Relaxed structures: amorphous Ti56Ca39B5

A learned potential made each cell by melting and quenching, and DFT then relaxed it at 0 K.

A cell of the glass, with its volume free (B4Ca39Ti56), relaxed in r2SCAN:
99
Lattice="13.8361 0 0 0 13.8361 0 0 0 13.8361" pbc="T T T"
Ca 0.231 12.886 0.244
Ti 10.44 6.874 0.321
Ti 1.688 2.779 0.432
Ca 4.017 8.013 0.386
Ti 10.883 4.088 0.611
Ti 12.693 1.936 0.716
Ti 4.11 4.535 0.888
Ca 7.875 8.79 0.886
B 6.481 4.568 1.059
Ca 0.49 8.93 1.165
Ca 4.291 1.184 1.396
Ca 7.841 2.224 1.354
Ti 1.447 5.435 1.453
Ti 12.65 6.2 1.64
Ca 6.695 12.159 1.94
Ti 13.342 3.8 2.333
Ti 6.119 6.381 2.262
Ca 11.032 12.147 2.701
Ca 8.878 5.116 2.791
Ti 5.395 3.898 3.113
Ca 10.846 8.497 3.13
Ca 2.644 11.624 3.086
Ti 2.704 3.62 3.229
Ti 3.599 6.117 3.337
Ca 10.912 1.861 3.46
Ca 0.708 0.998 3.581
Ti 0.767 6.87 3.759
Ca 4.786 8.789 4.304
B 5.613 5.865 4.449
Ca 7.522 0.77 4.699
Ca 13.49 10.103 4.83
Ca 11.505 5.303 4.888
Ti 4.435 1.837 4.99
Ti 0.738 4.575 5.037
Ti 6.826 4.133 5.216
Ca 8.274 10.842 5.311
Ca 7.889 7.205 5.45
Ti 4.082 4.302 5.536
Ca 4.683 12.588 5.813
Ti 2.458 6.419 5.942
Ti 2.14 2.565 6.443
Ti 13.768 6.903 6.421
Ca 11.121 12.862 6.477
Ca 12.832 2.379 6.823
Ti 5.362 6.338 6.772
Ca 9.381 2.842 6.874
Ca 1.314 13.265 6.91
Ca 10.817 8.199 6.994
Ca 2.236 9.577 7.03
Ti 5.991 2.871 7.274
Ti 7.515 5.019 7.917
Ti 4.03 1.309 8.047
Ti 1.016 4.808 7.963
Ca 5.623 9.688 7.994
Ti 3.693 4.123 8.278
Ti 12.165 5.455 8.335
Ti 3.223 6.923 8.331
Ca 7.029 13.578 8.325
Ca 12.933 10.325 8.687
Ti 0.398 7.243 9.113
Ti 7.253 7.407 9.222
Ti 1.886 2.269 9.312
Ti 9.631 6.07 9.311
Ca 9.257 10.28 9.39
Ti 7.328 2.922 9.689
Ti 5.421 5.552 9.682
Ti 10.231 3.451 9.766
Ca 3.523 12.366 9.774
Ca 10.229 0.36 9.875
Ti 12.959 2.773 9.885
Ti 11.642 7.504 10.182
Ti 2.558 5.801 10.25
Ca 13.745 13.342 10.335
Ti 4.504 2.873 10.52
Ti 13.444 5.242 10.73
Ti 4.377 7.946 10.692
Ti 7.746 5.131 11.046
Ca 1.367 9.295 11.313
Ti 1.966 3.716 11.68
Ti 9.189 7.492 11.67
Ca 6.63 10.49 11.676
Ti 10.773 5.231 11.769
Ti 2.881 1.208 11.914
Ca 6.319 0.434 11.954
Ti 6.44 7.219 12.044
Ti 11.497 2.525 12.109
Ti 8.884 2.985 12.137
Ti 4.241 5.503 12.241
Ti 0.206 1.799 12.253
Ti 1.468 6.253 12.596
Ti 12.748 7.066 12.656
Ti 6.117 3.623 12.81
Ca 11.275 10.04 12.814
B 3.894 3.004 12.865
Ca 3.576 11.677 13.327
Ti 13.338 4.332 13.355
Ca 10.051 13.684 13.445
Ti 8.276 5.487 13.637
B 5.918 5.771 13.834

A cell of the glass, with its volume free (B6Ca39Ti56), relaxed in r2SCAN:
101
Lattice="13.8177 0 0 0 13.8177 0 0 0 13.8177" pbc="T T T"
Ca 7.026 5.077 0.092
Ti 5.777 8.143 0.292
Ti 3.389 9.946 0.316
Ti 11.039 0.585 0.785
Ca 13.185 3.582 0.934
Ti 12.284 11.648 0.858
Ti 1.414 11.919 0.94
Ti 5.921 10.818 1.025
Ti 10.216 9.885 1.129
Ti 0.501 9.416 1.172
Ti 12.074 7.708 1.338
Ti 9.329 7.131 1.369
B 2.567 8.273 1.549
Ca 5.627 2.212 1.62
Ti 3.909 6.391 1.72
Ti 0.835 6.636 1.72
B 10.609 12.738 2.067
Ti 9.828 4.088 2.193
Ti 7.705 9.099 2.328
B 12.251 9.772 2.256
Ti 3.93 12.324 2.324
Ti 12.97 13.716 2.32
Ti 8.683 1.02 2.507
Ca 2.104 1.369 2.452
Ti 4.728 8.908 2.546
Ti 6.401 13.087 2.466
Ti 6.616 6.586 2.63
Ti 2.466 10.249 2.911
Ti 8.658 11.756 2.895
Ti 11.461 2.061 3.126
Ti 12.164 5.738 3.069
Ti 0.046 11.301 3.182
Ti 2.109 4.75 3.261
Ti 10.476 8.677 3.474
Ti 7.499 4.166 3.673
Ti 4.856 4.602 3.733
Ti 11.322 11.27 3.688
Ti 2.374 7.64 3.772
Ti 13.359 8.49 3.816
Ti 9.427 6.159 3.881
B 4.759 7.04 3.89
B 6.127 8.213 4.121
Ti 6.365 10.687 4.133
Ti 13.576 3.368 4.22
Ti 10.58 13.682 4.175
Ti 4.727 0.107 4.445
Ti 1.982 12.691 4.513
Ti 6.503 2.029 4.694
Ti 9.192 2.281 4.715
Ti 13.347 0.468 4.841
Ti 11.044 4.256 4.826
Ti 7.628 13.331 4.925
Ti 0.519 6.005 4.974
Ti 3.986 11.306 5.077
Ti 8.138 8.249 5.171
Ti 9.11 10.611 5.181
Ti 6.29 6.251 5.374
Ti 11.733 6.901 5.527
Ti 4.408 8.646 5.541
Ti 3.509 6.008 5.58
Ti 1.545 9.948 5.562
Ti 11.755 9.613 5.801
Ti 11.569 1.928 5.897
Ca 2.507 2.471 5.894
Ti 13.333 11.845 5.863
B 2.265 7.768 6.151
Ti 0.122 7.956 6.676
Ca 9.1 5.284 6.984
Ca 6.44 10.789 7.25
Ca 10.429 12.671 7.199
Ca 13.189 4.109 7.419
Ca 5.514 0.308 7.526
Ca 5.548 3.894 7.481
Ca 2.451 12.535 7.683
Ca 8.754 1.833 7.838
Ca 6.092 7.451 8.342
Ca 13.411 0.537 8.352
Ca 2.273 5.848 8.409
Ca 9.511 9.158 8.422
Ca 2.782 9.15 8.454
Ca 13.082 10.393 8.731
Ca 12.027 6.784 9.248
Ca 2.71 2.076 9.958
Ca 7.802 12.688 10.172
Ca 11.188 2.61 10.423
Ca 8.381 5.359 10.476
Ca 6.212 2.361 10.992
Ca 5.178 10.051 11.239
Ca 0.369 4.552 11.29
Ca 4.713 6.044 11.358
Ca 11.338 12.658 11.351
Ca 1.425 11.365 11.531
Ca 8.493 8.774 12.303
Ca 12.158 9.182 12.266
Ca 1.837 7.682 12.538
Ca 0.262 0.758 12.822
Ca 10.988 5.626 12.92
Ca 4.398 13.366 13.064
Ca 8.98 2.295 13.213
Ca 3.017 3.836 13.648
Ca 8.549 12.529 13.728

A cell of the glass, with its volume free (B4Ca39Ti56), relaxed in r2SCAN:
99
Lattice="13.7207 0 0 0 13.7207 0 0 0 13.7207" pbc="T T T"
Ca 6.319 2.484 0.144
Ti 12.504 3.274 0.128
B 11.223 10.31 0.1
Ti 1.553 12.043 0.201
Ca 9.627 12.802 0.228
Ti 10.912 7.931 0.278
Ti 6.141 9.33 0.44
Ti 6.73 5.521 0.577
Ca 0.332 9.149 0.623
Ti 8.888 9.735 0.796
Ti 12.211 5.533 1.078
Ti 2.192 6.539 1.249
Ti 4.779 7.211 1.436
Ti 3.569 9.885 1.366
Ca 9.507 2.829 1.479
Ti 9.257 5.907 1.599
Ti 0.959 4.244 1.697
Ca 5.448 12.524 1.658
Ca 2.483 1.38 1.792
Ti 4.131 4.496 2.017
Ca 12.677 0.456 2.133
Ti 7.462 7.769 2.342
Ca 11.79 10.736 2.692
Ti 0.008 6.681 2.863
Ti 5.425 9.517 3.231
Ti 6.388 5.402 3.251
Ti 2.142 8.346 3.418
Ca 1.666 11.726 3.443
Ca 12.184 3.79 3.617
Ca 8.167 11.084 3.575
Ca 6.431 2.121 3.68
Ca 10.654 7.483 3.708
Ti 2.281 5.544 3.788
Ti 4.41 7.232 4.21
Ca 9.788 0.552 4.57
Ca 3.207 2.756 5.021
Ca 8.872 4.674 5.125
Ti 6.925 7.347 5.185
Ca 4.751 12.774 5.178
Ti 3.537 9.596 5.504
Ca 13.498 8.946 5.662
Ca 13.598 1.29 5.785
Ti 6.142 9.941 5.869
Ti 5.079 5.411 6.006
Ti 2.539 7.005 6.153
Ca 13.457 5.442 6.307
Ca 9.39 9.163 6.372
Ca 11.617 11.817 6.96
Ca 1.538 12.061 7.045
Ti 4.846 7.863 7.269
Ca 6.542 2.833 7.428
Ca 7.665 12.518 7.453
Ti 7.094 6.438 7.821
Ca 10.33 2.152 7.904
Ca 10.333 6.374 8.027
Ti 4.762 10.615 8.033
Ti 1.908 9.125 8.108
Ca 2.224 3.639 8.275
Ti 7.058 9.232 8.414
Ca 3.765 0.333 8.687
Ti 4.565 5.805 8.852
Ti 1.582 6.603 8.983
Ti 12.948 8.364 8.955
Ca 13.634 0.848 9.504
B 6.023 7.519 9.502
Ti 10.403 9.386 9.503
Ti 0.146 10.862 9.663
Ti 3.818 8.206 9.939
Ti 2.82 10.899 9.935
Ca 12.6 4.457 10.022
Ti 8.004 10.812 10.379
Ti 5.33 11.886 10.379
Ca 10.953 12.421 10.421
Ti 8.245 8 10.465
Ca 7.51 0.545 10.736
Ca 4.942 3.294 10.715
Ca 8.164 4.662 10.709
Ti 1.239 8.662 10.766
Ti 3.023 5.881 11.105
Ti 11.134 7.359 11.105
Ti 5.861 9.336 11.137
Ti 1.408 12.732 11.433
Ti 12.467 9.618 11.521
Ti 5.571 6.619 11.629
Ca 10.714 1.959 11.825
B 0.974 10.641 11.984
Ti 9.924 9.703 12.095
Ca 1.664 3.035 12.209
B 7.704 9.551 12.387
Ca 3.959 0.277 12.467
Ca 0.198 6.243 12.458
Ti 3.663 10.918 12.479
Ti 6.649 11.521 12.618
Ti 3.444 8.108 12.823
Ti 13.623 0.675 13.044
Ti 10.281 5.319 13.008
Ti 12.821 11.797 13.006
Ti 8.195 7.483 13.22
Ti 3.988 5.095 13.354

A cell of the glass, with its volume free (B6Ca39Ti56), relaxed in r2SCAN:
101
Lattice="13.7858 0 0 0 13.7858 0 0 0 13.7858" pbc="T T T"
Ca 6.959 7.875 0.194
Ca 6.841 4.126 0.379
Ti 1.57 11.701 0.418
Ti 5.716 10.873 0.489
Ti 6.12 13.468 0.622
Ti 12.545 0.885 0.772
Ti 4.536 1.837 1.01
Ca 10.494 6.759 0.992
Ca 0.32 5.703 1.17
Ti 1.868 0.432 1.542
Ti 8.253 12.002 1.491
Ca 4.178 6.097 1.716
Ti 10.776 11.749 1.667
Ca 2.608 9.241 1.845
Ti 2.489 3.166 1.881
Ti 3.889 12.226 1.939
Ti 13.265 12.432 2.241
Ca 7.972 1.437 2.642
Ti 0.27 2.424 2.6
Ca 12.973 9.364 2.658
Ca 11.119 3.397 2.753
Ti 11.032 0.311 2.972
Ti 6.419 12.237 3.134
Ca 5.571 9.245 3.502
Ca 9.24 9.507 3.482
Ti 1.772 12.22 3.512
Ti 4.849 0.508 3.563
Ca 7.933 6.016 3.607
Ca 5.119 3.501 4.14
Ti 2.391 1.305 4.174
Ti 13.59 0.332 4.253
Ti 8.955 12.626 4.274
Ca 1.775 5.366 4.481
Ca 11.753 6.272 4.563
Ti 11.714 12.172 4.64
Ti 10.263 0.576 5.642
Ca 1.829 8.981 5.596
Ti 6.461 0.242 5.749
B 4.241 1.081 5.696
Ca 9.017 3.297 5.737
Ca 4.015 12.028 5.74
Ca 13.342 3.039 5.801
Ti 0.504 12.067 5.977
Ca 5.449 6.811 6.267
Ca 11.874 9.349 6.28
Ti 3.067 2.885 6.572
Ca 7.507 10.452 6.633
Ti 12.603 0.163 6.847
Ti 1.782 0.636 6.947
Ti 10.246 12.095 7
Ca 6.174 3.304 7.602
Ca 9.057 6.648 7.607
Ti 8.239 0.187 7.742
Ti 4.556 0.629 7.901
Ca 2.713 5.734 8.085
Ca 12.963 5.992 8.052
Ti 12.737 11.853 8.378
Ti 1.091 2.851 8.671
Ca 11.083 2.967 8.65
Ti 1.859 12.294 8.704
Ti 5.976 12.314 8.746
Ca 4.141 9.627 8.781
Ti 10.86 13.744 8.933
Ca 0.704 9.137 9.228
B 2.234 0.772 9.27
Ti 3.664 2.616 9.364
Ti 13.688 0.57 9.497
Ti 8.65 12.099 9.541
Ca 10.891 9.548 9.656
Ti 6.629 0.686 10.139
Ca 7.304 9.111 10.425
Ti 3.997 13.612 10.439
Ca 8.145 3.736 10.525
B 1.749 13.483 10.616
Ca 5.12 5.561 10.889
Ti 13.631 11.944 10.879
Ti 9.28 0.599 11.009
Ti 13.22 2.954 10.994
Ti 2.015 2.077 11.242
Ca 11.117 6.174 11.176
Ca 1.197 5.525 11.333
Ti 10.764 12.243 11.255
Ti 2.428 11.407 11.531
Ti 5.177 11.494 11.649
Ti 12.057 0.638 11.903
Ti 4.888 2.117 11.991
B 5.657 13.753 12.108
Ti 7.703 12.464 12.239
Ca 3.593 8.548 12.424
Ti 0.807 0.125 12.695
Ti 7.462 1.34 12.727
Ca 13.432 9.075 12.793
Ca 9.722 9.937 13.122
Ti 3.543 13.411 13.143
Ca 10.596 3.142 13.185
Ti 3.244 3.854 13.252
Ti 12.551 12.162 13.365
B 2.645 1.763 13.529
B 3.593 11.096 13.471
Ti 0.545 2.785 13.603
Ti 9.879 13.777 13.692

A cell of the glass, with its volume free (B4Ca39Ti56), relaxed in r2SCAN:
99
Lattice="13.7817 0 0 0 13.7817 0 0 0 13.7817" pbc="T T T"
Ti 2.294 11.08 0.077
Ti 12.923 13.438 0.203
Ca 5.494 4.656 0.69
Ca 1.037 8.218 0.665
Ti 6.674 10.465 0.73
Ti 10.21 13.536 0.721
Ti 1.984 13.741 0.794
B 11.722 11.743 1.025
Ca 12.085 5.662 1.415
Ti 9.246 11.353 1.561
Ti 7.109 13.022 1.629
Ca 4.503 7.86 1.699
Ti 4.18 10.974 1.998
Ti 0.307 11.416 1.961
Ca 8.08 7.97 2.123
Ca 4.589 1.501 2.184
Ca 8.681 3.207 2.181
Ca 11.564 9.365 2.218
B 0.275 13.745 2.342
Ca 12.18 2.039 2.538
Ca 2.102 5.013 2.528
Ti 1.573 1.619 3.095
Ti 12.016 12.683 3.052
Ti 2.319 12.811 3.301
Ti 7.468 10.946 3.432
Ti 2.263 9.85 3.52
Ti 5.286 12.45 3.78
Ca 9.182 13.694 3.99
Ti 5.154 9.731 4.277
Ca 6.271 4.975 4.495
Ca 13.694 7.723 4.509
Ca 10.152 6.13 4.568
Ti 0.156 0.215 4.745
Ti 0.148 11.027 4.693
Ca 3.411 7.102 5.153
Ca 13.317 3.919 5.348
Ca 6.156 1.057 5.484
Ca 10.293 10.173 5.504
Ti 3.439 11.496 5.512
Ti 2.853 0.395 5.793
Ca 3.053 3.443 5.826
Ti 6.341 11.357 5.984
Ca 9.183 3.073 6.115
Ti 11.695 1.121 6.235
Ca 7.381 8.278 6.22
Ti 1.86 9.509 6.281
Ti 12.289 12.485 6.332
Ti 1.212 12.407 6.892
Ti 0.435 1.211 7.277
Ti 4.679 9.742 7.292
Ca 8.926 13.033 7.447
Ti 13.609 10.109 7.558
Ca 11.903 7.321 7.709
Ti 4.552 12.631 7.745
Ca 4.951 6.317 8.203
Ca 5.166 2.143 8.582
Ca 8.763 5.749 8.563
Ti 7.05 10.613 8.585
Ca 1.54 7.554 8.749
Ti 11.929 -0.001 8.775
Ca 11.903 3.492 8.755
Ti 2.56 10.798 8.759
Ti 11.241 11.115 8.836
Ti 2.386 0.045 8.927
Ti 9.425 9.22 9.002
Ca 1.924 3.822 9.332
B 4.956 11.116 9.348
Ti 0.225 11.952 9.462
Ca 8.747 1.861 9.651
Ti 6.295 12.941 9.974
Ti 7.218 8.226 10.098
Ti 4.408 9.075 10.204
Ti 12.707 9.468 10.437
Ti 8.885 11.642 10.436
Ti 10.43 7.721 10.675
Ca 13.675 1.324 10.928
B 10.532 10.013 10.925
Ca 6.234 4.774 11.01
Ti 3.659 11.878 11.055
Ti 12.189 12.129 11.165
Ti 6.275 10.708 11.304
Ti 1.673 9.905 11.388
Ca 13.12 6.108 11.524
Ti 10.308 13.737 11.648
Ca 3.792 1.382 11.894
Ca 3.161 6.435 12.05
Ti 1.179 12.626 12.022
Ti 8.687 9.379 12.262
Ti 6.131 8.096 12.389
Ca 10.921 2.901 12.706
Ti 11.377 8.716 12.746
Ca 7.283 1.593 12.879
Ti 4.277 9.828 12.915
Ti 10.468 11.356 12.907
Ti 7.973 12.374 12.915
Ca 8.948 6.098 12.963
Ti 13.335 10.716 13.204
Ti 4.897 12.466 13.629
Ca 1.067 3.093 13.689

A cell of the glass, with its volume free (B6Ca39Ti56), relaxed in r2SCAN:
101
Lattice="13.8779 0 0 0 13.8779 0 0 0 13.8779" pbc="T T T"
Ca 4.108 8.443 0.778
Ca 9.495 1.79 0.897
B 5.218 13.757 0.899
Ti 6.804 12.158 1.096
Ti 4.065 11.944 1.45
Ti 13.192 11.812 1.616
Ti 5.978 1.855 1.693
Ca 11.768 4.891 1.74
Ca 1.684 5.554 1.781
Ca 13.782 8.405 1.76
Ti 9.043 10.666 1.764
Ti 1.257 2.292 1.941
Ti 1.102 13.298 1.919
Ti 12.697 1.227 1.977
Ca 6.097 5.635 1.995
Ti 9.618 8.001 2.065
Ti 3.424 0.722 2.223
Ti 10.772 12.959 2.229
Ti 3.97 3.486 2.424
Ti 7.132 8.803 2.642
Ti 2.16 10.479 2.591
Ti 11.367 10.282 2.779
Ti 8.376 13.63 3.167
Ti 5.553 13.427 3.267
B 3.75 5.535 3.591
Ti 4.619 10.16 3.569
Ca 8.801 3.994 3.711
Ti 7.136 11.288 3.665
B 9.619 11.619 3.815
Ti 13.331 3.167 3.875
Ti 10.724 1.429 4.021
Ti 2.693 7.929 3.985
Ti 0.306 11.2 4.12
Ti 12.658 13.422 4.142
Ti 2.899 12.681 4.193
Ti 6.718 1.76 4.329
Ti 2.277 3.709 4.278
Ti 1.112 0.974 4.37
Ti 7.953 6.929 4.377
Ca 11.769 7.524 4.398
Ti 9.243 9.412 4.436
B 10.232 13.109 4.497
Ti 5.3 7.01 4.67
Ti 5.152 4.218 4.809
Ti 0.366 5.663 4.896
B 7.086 13.275 4.912
Ti 3.987 1.535 4.977
Ti 11.702 4.301 5.412
Ti 6.59 9.362 5.359
Ti 2.736 10.47 5.445
Ti 11.433 11.324 5.364
Ti 3.005 5.994 5.753
Ti 5.27 11.724 5.798
Ti 8.561 0.875 5.903
Ti 8.714 12.033 5.914
Ti 12.745 1.648 6.041
Ti 9.587 6.44 6.248
Ti 0.481 3.64 6.421
Ti 7.394 4.911 6.398
Ti 0.181 12.739 6.355
Ca 0.322 8.888 6.486
Ti 11.02 13.729 6.483
Ti 5.835 0.111 6.579
Ti 4.222 8.446 6.55
Ti 6.012 2.502 6.837
Ti 3.067 13.026 6.881
Ti 1.717 1.29 7.003
Ti 3.414 3.542 6.958
Ti 6.988 7.441 7.079
B 4.01 1.357 7.337
Ti 4.977 5.813 7.335
Ca 9.841 3.174 7.636
Ca 10.092 9.317 7.708
Ca 12.334 5.924 8.086
Ca 1.96 6.218 8.697
Ca 6.702 10.49 8.67
Ca 8.205 0.117 8.981
Ca 2.998 10.122 9.099
Ca 13.049 2.266 9.157
Ca 11.384 12.481 9.3
Ca 8.723 6.299 9.52
Ca 4.616 13.802 9.53
Ca 6.296 3.639 9.693
Ca 1.04 13.069 9.661
Ca 2.71 2.814 9.848
Ca 13.221 9.311 10.111
Ca 5.16 7.257 10.546
Ca 10.147 2.468 11.313
Ca 11.562 6.249 12.024
Ca 1.411 7.035 12.222
Ca 5.219 11.328 12.243
Ca 6.457 1.099 12.585
Ca 9.173 12.477 12.587
Ca 12.782 13.721 12.848
Ca 0.045 3.327 12.857
Ca 4.128 4.169 13.041
Ca 1.513 10.848 13.045
Ca 2.863 0.603 13.118
Ca 7.855 8.775 13.08
Ca 8.049 4.929 13.159
Ca 11.489 9.835 13.402
